Relaxed structures: Fd-3m ScNi2(111) on P63/mmc K3P(0001)

4 cells of ScNi2(111) on 3 of K3P(0001), with [1-10] along [1-100]; the film is strained by +1.1% and +1.1% in the plane and −0.6% along its normal. The learned potential PET-MAD placed the film on the substrate, for up to three pairs of terminations. DFT then relaxed up to 6 Å on each side of the interface, with the rest of the substrate held and the rest of the film rigid, and the same atoms of each slab alone.

The interface (45 K, 48 Ni, 15 P and 24 Sc atoms), relaxed in r2SCAN+rVV10:
132
Lattice="0 9.7718 0 -8.4627 -4.8859 0 0 0 50.4" pbc="T T F"
K -8.454 -1.627 7.39
K -5.633 3.259 7.39
K -2.812 8.145 7.39
K -5.633 -0.002 9.133
P -2.825 1.619 9.149
K -8.454 4.884 9.133
K -2.812 4.884 9.133
P -5.646 6.505 9.149
P -0.004 6.505 9.149
K -5.643 3.255 10.842
K -0.001 3.255 10.842
K -2.822 8.141 10.842
K -5.642 -3.257 12.471
K -2.821 1.629 12.471
K 0 6.515 12.471
P -2.821 -1.629 14.155
K -5.642 0 14.155
K 0 0 14.155
P -5.642 3.257 14.155
P 0 3.257 14.155
K -2.821 4.886 14.155
K -5.642 -3.257 15.838
K -2.821 1.629 15.838
K 0 6.515 15.838
K -2.821 -1.629 17.455
K -5.642 3.257 17.455
K 0 3.257 17.455
P -5.642 -3.257 19.138
K -5.642 0 19.138
K 0 0 19.138
P -2.821 1.629 19.138
K -2.821 4.886 19.138
P 0 6.515 19.138
K -2.821 -1.629 20.822
K -5.642 3.257 20.822
K 0 3.257 20.822
K -5.642 -3.257 22.438
K -2.821 1.629 22.438
K 0 6.515 22.438
P -2.821 -1.629 24.122
K -5.642 0 24.122
K 0 0 24.122
P -5.642 3.257 24.122
P 0 3.257 24.122
K -2.821 4.886 24.122
K -5.642 -3.257 25.805
K -2.821 1.629 25.805
K 0 6.515 25.805
K -0.217 3.151 27.39
K -5.63 3.502 27.379
K -2.615 8.014 27.39
K -5.636 -0.003 28.499
P -2.809 1.673 29.11
P -5.609 6.476 29.115
P -0.028 6.513 29.106
K -2.81 4.897 29.649
K -0.003 0.011 29.742
K -5.732 2.936 30.527
K -8.095 -1.543 30.559
K -3.064 -1.375 30.563
Sc -2.458 2.013 31.732
Sc -5.511 6.01 31.749
Sc -0.459 6.656 31.731
Sc -5.63 0.038 32.338
Ni -7.76 -3.651 33.323
Ni -1.401 0.056 33.334
Ni -7.782 3.714 33.329
Ni -3.581 3.741 33.302
Ni -1.414 4.868 33.324
Ni -3.479 6.177 33.332
Ni -5.654 -2.276 33.515
Ni -7.775 -1.151 33.505
Ni -3.555 -1.211 33.511
Ni -7.617 1.191 33.532
Ni -3.649 1.186 33.528
Ni -5.604 2.494 33.493
Sc -1.407 2.462 34.643
Sc -1.392 7.389 34.632
Sc -5.662 4.931 34.662
Sc -5.647 0.034 35.132
Ni -7.09 -2.465 35.343
Ni -2.756 0.03 35.349
Ni -7.078 2.546 35.344
Ni -2.82 4.919 35.265
Sc 0 0.042 35.798
Sc -4.21 2.564 35.833
Sc -0.088 4.909 35.839
Sc -4.166 7.309 35.837
Ni -6.342 -3.638 37.273
Ni -6.361 -1.214 37.309
Ni -2.105 -1.194 37.279
Ni -4.202 0.043 37.307
Ni -6.367 1.284 37.31
Ni -2.11 1.269 37.272
Ni -0.016 2.475 37.276
Ni -6.347 3.716 37.282
Ni -2.116 3.7 37.258
Ni -4.234 4.921 37.257
Ni -2.118 6.146 37.261
Ni -0.014 7.367 37.269
Sc -4.233 -2.41 38.775
Sc -0.001 0.033 38.775
Sc -4.233 2.476 38.775
Sc -0.001 4.919 38.775
Ni -5.642 0.035 39.225
Ni -1.411 2.477 39.225
Ni -5.642 4.92 39.225
Ni -1.411 7.363 39.225
Sc -7.053 -2.409 39.698
Sc -2.822 0.034 39.698
Sc -7.053 2.477 39.698
Sc -2.822 4.92 39.698
Ni -4.933 -1.183 41.155
Ni -7.053 0.03 41.153
Ni -4.942 1.26 41.153
Ni -0.702 1.26 41.155
Ni -2.822 2.473 41.153
Ni -4.933 3.703 41.155
Ni -0.711 3.703 41.153
Ni -7.053 4.915 41.153
Ni -4.942 6.146 41.153
Ni -0.702 6.146 41.155
Ni -2.822 7.358 41.153
Ni -0.711 8.589 41.153
Sc -7.052 -2.412 42.638
Sc -2.821 0.031 42.638
Sc -7.052 2.474 42.638
Sc -2.821 4.917 42.638
Ni -8.457 -4.849 43.021
Ni -4.226 -2.406 43.021
Ni -8.457 0.037 43.021
Ni -4.226 2.48 43.021

The strained slab of Fd-3m ScNi2(111) alone (48 Ni and 24 Sc atoms), relaxed in r2SCAN+rVV10:
72
Lattice="0 9.7718 0 -8.4627 -4.8859 0 0 0 24" pbc="T T F"
Sc -5.642 0.037 6.558
Sc -1.41 2.48 6.558
Sc -5.642 4.923 6.558
Sc -1.41 7.366 6.558
Ni -7.77 -3.646 7.85
Ni -5.625 -2.409 7.839
Ni -7.769 -1.17 7.838
Ni -3.539 -1.203 7.85
Ni -1.393 0.034 7.839
Ni -7.77 1.24 7.85
Ni -3.537 1.273 7.838
Ni -5.625 2.477 7.839
Ni -7.769 3.716 7.838
Ni -3.539 3.683 7.85
Ni -1.393 4.92 7.839
Ni -3.537 6.159 7.838
Sc -5.64 0.043 9.362
Sc -1.409 2.486 9.362
Sc -5.64 4.929 9.362
Sc -1.409 7.372 9.362
Ni -7.049 -2.396 9.75
Ni -2.817 0.047 9.75
Ni -7.049 2.49 9.75
Ni -2.817 4.933 9.75
Sc -8.459 -4.839 10.254
Sc -4.227 -2.396 10.254
Sc -8.459 0.047 10.254
Sc -4.227 2.49 10.254
Ni -6.348 -3.615 11.722
Ni -8.456 -2.398 11.722
Ni -6.348 -1.181 11.724
Ni -2.117 -1.172 11.722
Ni -4.224 0.045 11.722
Ni -6.348 1.271 11.722
Ni -2.116 1.262 11.724
Ni -8.456 2.488 11.722
Ni -6.348 3.705 11.724
Ni -2.117 3.714 11.722
Ni -4.224 4.931 11.722
Ni -2.116 6.148 11.724
Sc -4.231 -2.4 13.215
Sc 0 0.043 13.215
Sc -4.231 2.486 13.215
Sc 0 4.929 13.215
Ni -5.641 0.044 13.665
Ni -1.41 2.487 13.665
Ni -5.641 4.93 13.665
Ni -1.41 7.373 13.665
Sc -7.052 -2.399 14.139
Sc -2.821 0.044 14.139
Sc -7.052 2.487 14.139
Sc -2.821 4.93 14.139
Ni -4.932 -1.173 15.596
Ni -7.052 0.039 15.593
Ni -4.941 1.27 15.593
Ni -0.701 1.27 15.596
Ni -2.821 2.483 15.593
Ni -4.932 3.713 15.596
Ni -0.709 3.713 15.593
Ni -7.052 4.925 15.593
Ni -4.941 6.156 15.593
Ni -0.701 6.156 15.596
Ni -2.821 7.368 15.593
Ni -0.709 8.599 15.593
Sc -7.051 -2.402 17.078
Sc -2.82 0.041 17.078
Sc -7.051 2.484 17.078
Sc -2.82 4.927 17.078
Ni -8.456 -4.839 17.462
Ni -4.225 -2.396 17.462
Ni -8.456 0.047 17.462
Ni -4.225 2.49 17.462

The interface (45 K, 48 Ni, 15 P and 24 Sc atoms), relaxed in r2SCAN+rVV10:
132
Lattice="0 9.7718 0 -8.4627 -4.8859 0 0 0 50.4" pbc="T T F"
K -8.454 -1.627 7.247
K -5.633 3.259 7.247
K -2.812 8.145 7.247
K -5.633 -0.002 8.99
P -2.825 1.619 9.005
K -8.454 4.884 8.99
K -2.812 4.884 8.99
P -5.646 6.505 9.005
P -0.004 6.505 9.005
K -5.643 3.255 10.698
K -0.001 3.255 10.698
K -2.822 8.141 10.698
K -5.642 -3.257 12.328
K -2.821 1.629 12.328
K 0 6.515 12.328
P -2.821 -1.629 14.011
K -5.642 0 14.011
K 0 0 14.011
P -5.642 3.257 14.011
P 0 3.257 14.011
K -2.821 4.886 14.011
K -5.642 -3.257 15.695
K -2.821 1.629 15.695
K 0 6.515 15.695
K -2.821 -1.629 17.312
K -5.642 3.257 17.312
K 0 3.257 17.312
P -5.642 -3.257 18.995
K -5.642 0 18.995
K 0 0 18.995
P -2.821 1.629 18.995
K -2.821 4.886 18.995
P 0 6.515 18.995
K -2.821 -1.629 20.678
K -5.642 3.257 20.678
K 0 3.257 20.678
K -5.642 -3.257 22.295
K -2.821 1.629 22.295
K 0 6.515 22.295
P -2.821 -1.629 23.979
K -5.642 0 23.979
K 0 0 23.979
P -5.642 3.257 23.979
P 0 3.257 23.979
K -2.821 4.886 23.979
K -5.642 -3.257 25.662
K -2.821 1.629 25.662
K 0 6.515 25.662
K -5.893 3.108 27.265
K -8.271 -1.818 27.376
K -2.747 -1.302 27.366
K -2.881 4.919 28.054
P -2.882 1.763 28.736
P -8.436 1.615 28.875
P -5.611 6.437 29.049
K -5.597 -0.008 29.663
K -0.295 -0.06 29.843
K -5.388 3.111 30.424
K -0.787 3.78 30.492
K -2.548 7.192 30.674
Sc -5.987 -3.192 31.504
Sc -7.902 1.817 33.023
Sc -3.467 -0.059 33.346
Sc -3.481 3.852 33.426
Sc -0.489 1.81 33.524
Ni -5.302 1.855 33.617
Ni -0.857 4.412 33.63
Ni -4.875 6.695 33.556
Ni -0.848 9.014 33.558
Sc -6.507 -0.836 33.997
Sc -6.541 4.467 34.055
Sc -2.353 6.756 34.113
Ni -6.53 -3.049 35.479
Ni -4.412 -1.794 35.522
Ni -2.275 -0.644 35.53
Ni -4.508 0.611 35.546
Ni -6.579 1.833 35.546
Ni -0.173 7.909 35.53
Ni -0.125 0.538 35.596
Ni -4.52 3.069 35.575
Ni -0.123 3.123 35.598
Ni -2.272 4.338 35.58
Ni -4.412 5.485 35.552
Ni -0.163 5.529 35.553
Sc -2.317 1.838 36.534
Sc -6.532 -0.565 37.003
Sc -6.535 4.246 37.037
Sc -2.275 6.727 37.061
Ni -7.915 -3.05 37.494
Ni -3.693 -0.597 37.488
Ni -7.946 1.85 37.518
Ni -3.702 4.279 37.502
Sc -5.121 6.743 37.931
Sc -0.928 -0.522 37.973
Sc -5.028 1.837 37.982
Sc -0.915 4.207 37.976
Ni -7.228 -1.825 39.429
Ni -5.102 -0.597 39.432
Ni -7.227 0.629 39.43
Ni -2.996 0.618 39.429
Ni -0.871 1.846 39.432
Ni -7.228 3.061 39.429
Ni -2.996 3.072 39.43
Ni -5.102 4.289 39.432
Ni -7.227 5.515 39.43
Ni -2.996 5.504 39.429
Ni -0.871 6.732 39.432
Ni -2.996 7.958 39.43
Sc -5.11 1.844 40.93
Sc -0.878 4.287 40.93
Sc -5.11 6.73 40.93
Sc -0.878 9.173 40.93
Ni -6.521 -0.598 41.343
Ni -2.29 1.845 41.343
Ni -6.521 4.288 41.343
Ni -2.29 6.731 41.343
Sc -7.931 -3.041 42.093
Sc -3.7 -0.598 42.093
Sc -7.931 1.844 42.093
Sc -3.7 4.287 42.093
Ni -5.805 -1.841 43.2
Ni -7.955 -0.6 43.201
Ni -5.804 0.642 43.2
Ni -1.574 0.602 43.2
Ni -3.724 1.843 43.201
Ni -5.805 3.045 43.2
Ni -1.573 3.085 43.2
Ni -7.955 4.286 43.201
Ni -5.804 5.528 43.2
Ni -1.574 5.488 43.2
Ni -3.724 6.729 43.201
Ni -1.573 7.971 43.2

The strained slab of Fd-3m ScNi2(111) alone (48 Ni and 24 Sc atoms), relaxed in r2SCAN+rVV10:
72
Lattice="0 9.7718 0 -8.4627 -4.8859 0 0 0 24" pbc="T T F"
Sc -7.946 -3.046 6.925
Sc -3.715 -0.603 6.925
Sc -7.946 1.84 6.925
Sc -3.715 4.283 6.925
Ni -5.129 1.833 7.413
Ni -0.898 4.277 7.413
Ni -5.129 6.719 7.413
Ni -0.898 9.162 7.413
Sc -6.534 -0.6 8.036
Sc -2.303 1.843 8.036
Sc -6.534 4.286 8.036
Sc -2.303 6.729 8.036
Ni -6.551 -3.051 9.348
Ni -2.319 -0.608 9.348
Ni -4.419 0.604 9.348
Ni -6.551 1.835 9.348
Ni -0.187 3.047 9.348
Ni -2.319 4.278 9.348
Ni -4.419 5.49 9.348
Ni -0.187 7.933 9.348
Ni -4.42 -1.822 9.352
Ni -0.189 0.621 9.352
Ni -4.42 3.064 9.352
Ni -0.189 5.506 9.352
Sc -6.541 -0.609 10.908
Sc -2.31 1.834 10.908
Sc -6.541 4.277 10.908
Sc -2.31 6.72 10.908
Ni -7.948 -3.045 11.325
Ni -3.716 -0.602 11.325
Ni -7.948 1.841 11.325
Ni -3.716 4.284 11.325
Sc -5.126 1.842 11.791
Sc -0.895 4.285 11.791
Sc -5.126 6.728 11.791
Sc -0.895 9.171 11.791
Ni -7.244 -1.826 13.267
Ni -5.119 -0.598 13.27
Ni -7.244 0.627 13.268
Ni -3.013 0.617 13.267
Ni -0.888 1.845 13.27
Ni -7.244 3.06 13.267
Ni -3.012 3.07 13.268
Ni -5.119 4.288 13.27
Ni -7.244 5.513 13.268
Ni -3.013 5.503 13.267
Ni -0.888 6.731 13.27
Ni -3.012 7.956 13.268
Sc -5.126 1.842 14.768
Sc -0.895 4.285 14.768
Sc -5.126 6.728 14.768
Sc -0.895 9.171 14.768
Ni -6.538 -0.6 15.181
Ni -2.307 1.843 15.181
Ni -6.538 4.286 15.181
Ni -2.307 6.729 15.181
Sc -7.948 -3.043 15.931
Sc -3.716 -0.6 15.931
Sc -7.948 1.843 15.931
Sc -3.716 4.286 15.931
Ni -5.822 -1.842 17.038
Ni -7.971 -0.601 17.039
Ni -5.821 0.641 17.038
Ni -1.591 0.601 17.038
Ni -3.74 1.842 17.039
Ni -5.822 3.044 17.038
Ni -1.59 3.084 17.038
Ni -7.971 4.285 17.039
Ni -5.821 5.527 17.038
Ni -1.591 5.487 17.038
Ni -3.74 6.728 17.039
Ni -1.59 7.97 17.038

The interface (45 K, 48 Ni, 15 P and 24 Sc atoms), relaxed in r2SCAN+rVV10:
132
Lattice="0 9.7718 0 -8.4627 -4.8859 0 0 0 50.4" pbc="T T F"
K -8.454 -1.627 7.013
K -5.633 3.259 7.013
K -2.812 8.145 7.013
K -5.633 -0.002 8.756
P -2.825 1.619 8.772
K -8.454 4.884 8.756
K -2.812 4.884 8.756
P -5.646 6.505 8.772
P -0.004 6.505 8.772
K -5.643 3.255 10.465
K -0.001 3.255 10.465
K -2.822 8.141 10.465
K -5.642 -3.257 12.095
K -2.821 1.629 12.095
K 0 6.515 12.095
P -2.821 -1.629 13.778
K -5.642 0 13.778
K 0 0 13.778
P -5.642 3.257 13.778
P 0 3.257 13.778
K -2.821 4.886 13.778
K -5.642 -3.257 15.461
K -2.821 1.629 15.461
K 0 6.515 15.461
K -2.821 -1.629 17.078
K -5.642 3.257 17.078
K 0 3.257 17.078
P -5.642 -3.257 18.762
K -5.642 0 18.762
K 0 0 18.762
P -2.821 1.629 18.762
K -2.821 4.886 18.762
P 0 6.515 18.762
K -2.821 -1.629 20.445
K -5.642 3.257 20.445
K 0 3.257 20.445
K -5.642 -3.257 22.062
K -2.821 1.629 22.062
K 0 6.515 22.062
P -2.821 -1.629 23.745
K -5.642 0 23.745
K 0 0 23.745
P -5.642 3.257 23.745
P 0 3.257 23.745
K -2.821 4.886 23.745
K -5.642 -3.257 25.428
K -2.821 1.629 25.428
K 0 6.515 25.428
K -0.347 3.305 27.31
K -5.413 3.534 27.323
K -2.688 7.803 27.309
K -5.636 -0.001 28.019
P -5.585 -3.193 28.602
P -8.434 1.542 28.604
P -2.897 1.637 28.606
K -8.455 4.883 29.301
K -2.819 4.869 30.21
K -7.458 -1.744 30.738
K -3.205 -0.725 30.735
K -6.261 2.426 30.765
Ni -4.907 -1.212 33.335
Ni -6.966 0.008 33.332
Ni -4.879 1.183 33.329
Ni -0.667 1.224 33.263
Ni -2.757 2.423 33.256
Ni -0.675 3.636 33.326
Ni -4.886 3.69 33.323
Ni -6.976 4.891 33.266
Ni -4.893 6.103 33.253
Ni -0.634 6.113 33.259
Ni -2.727 7.311 33.323
Ni -0.644 8.523 33.261
Sc -7.004 -2.457 34.438
Sc -2.754 -0.014 34.435
Sc -6.992 2.445 34.445
Sc -2.764 4.877 34.394
Ni -4.147 2.441 35.15
Ni -8.403 4.88 35.122
Ni -4.178 7.298 35.15
Ni -8.419 0.013 35.152
Sc -5.581 -0.009 35.618
Sc -1.361 2.439 35.598
Sc -5.572 4.887 35.597
Sc -1.35 7.313 35.598
Ni -7.696 -3.666 37.062
Ni -5.584 -2.45 37.079
Ni -7.697 -1.228 37.07
Ni -3.461 -1.226 37.065
Ni -1.351 -0.005 37.065
Ni -7.695 1.222 37.076
Ni -3.462 1.215 37.079
Ni -5.581 2.442 37.069
Ni -7.695 3.66 37.066
Ni -3.462 3.667 37.077
Ni -1.354 4.881 37.082
Ni -3.462 6.098 37.082
Sc -5.579 -0.001 38.54
Sc -1.347 2.442 38.54
Sc -5.579 4.885 38.54
Sc -1.347 7.328 38.54
Ni -6.989 -2.446 39.028
Ni -2.758 -0.003 39.028
Ni -6.989 2.44 39.028
Ni -2.758 4.883 39.028
Sc -8.4 -0.001 39.444
Sc -4.168 2.442 39.444
Sc -8.4 4.885 39.444
Sc -4.168 7.328 39.444
Ni -8.398 -2.448 40.995
Ni -6.287 -1.231 40.994
Ni -4.166 -0.005 40.995
Ni -6.286 1.22 40.995
Ni -2.056 1.212 40.994
Ni -8.398 2.438 40.995
Ni -6.287 3.654 40.994
Ni -2.054 3.663 40.995
Ni -4.166 4.881 40.995
Ni -6.286 6.106 40.995
Ni -2.056 6.097 40.994
Ni -2.054 8.549 40.995
Sc -8.396 -0.006 42.356
Sc -4.165 2.437 42.356
Sc -8.396 4.88 42.356
Sc -4.165 7.323 42.356
Ni -5.577 -0.007 42.926
Ni -1.346 2.436 42.926
Ni -5.577 4.879 42.926
Ni -1.346 7.322 42.926
Sc -6.988 -2.446 43.39
Sc -2.756 -0.003 43.39
Sc -6.988 2.44 43.39
Sc -2.756 4.883 43.39

The strained slab of Fd-3m ScNi2(111) alone (48 Ni and 24 Sc atoms), relaxed in r2SCAN+rVV10:
72
Lattice="0 9.7718 0 -8.4627 -4.8859 0 0 0 24" pbc="T T F"
Ni -4.883 -1.216 6.958
Ni -6.976 -0.008 6.958
Ni -4.884 1.2 6.951
Ni -0.652 1.228 6.958
Ni -2.744 2.436 6.958
Ni -0.653 3.643 6.952
Ni -4.883 3.671 6.958
Ni -6.976 4.878 6.958
Ni -4.884 6.086 6.952
Ni -0.652 6.113 6.958
Ni -2.744 7.321 6.958
Ni -0.653 8.529 6.951
Sc -6.993 -2.453 8.063
Sc -2.762 -0.01 8.062
Sc -6.993 2.432 8.06
Sc -2.761 4.876 8.065
Ni -8.403 -0.01 8.803
Ni -4.172 2.433 8.803
Ni -8.403 4.876 8.802
Ni -4.172 7.319 8.803
Sc -5.582 -0.009 9.244
Sc -1.351 2.433 9.244
Sc -5.583 4.875 9.244
Sc -1.35 7.321 9.244
Ni -7.696 -3.669 10.721
Ni -5.585 -2.451 10.727
Ni -7.696 -1.232 10.727
Ni -3.464 -1.226 10.721
Ni -1.353 -0.008 10.727
Ni -7.695 1.217 10.721
Ni -3.465 1.211 10.727
Ni -5.585 2.435 10.727
Ni -7.696 3.654 10.727
Ni -3.464 3.66 10.721
Ni -1.353 4.878 10.727
Ni -3.465 6.097 10.727
Sc -5.581 -0.004 12.19
Sc -1.349 2.439 12.19
Sc -5.581 4.882 12.19
Sc -1.349 7.325 12.19
Ni -6.991 -2.449 12.677
Ni -2.76 -0.006 12.677
Ni -6.991 2.437 12.677
Ni -2.76 4.88 12.677
Sc -8.401 -0.003 13.094
Sc -4.17 2.44 13.094
Sc -8.401 4.883 13.094
Sc -4.17 7.325 13.094
Ni -8.399 -2.451 14.645
Ni -6.289 -1.234 14.644
Ni -4.168 -0.008 14.645
Ni -6.288 1.217 14.645
Ni -2.058 1.209 14.644
Ni -8.399 2.435 14.645
Ni -6.289 3.652 14.644
Ni -2.056 3.66 14.645
Ni -4.168 4.878 14.645
Ni -6.288 6.103 14.645
Ni -2.058 6.095 14.644
Ni -2.056 8.546 14.645
Sc -8.398 -0.009 16.005
Sc -4.166 2.434 16.005
Sc -8.398 4.877 16.005
Sc -4.166 7.32 16.005
Ni -5.579 -0.01 16.576
Ni -1.347 2.433 16.576
Ni -5.579 4.876 16.576
Ni -1.347 7.319 16.576
Sc -6.989 -2.448 17.04
Sc -2.758 -0.005 17.04
Sc -6.989 2.438 17.04
Sc -2.758 4.88 17.04
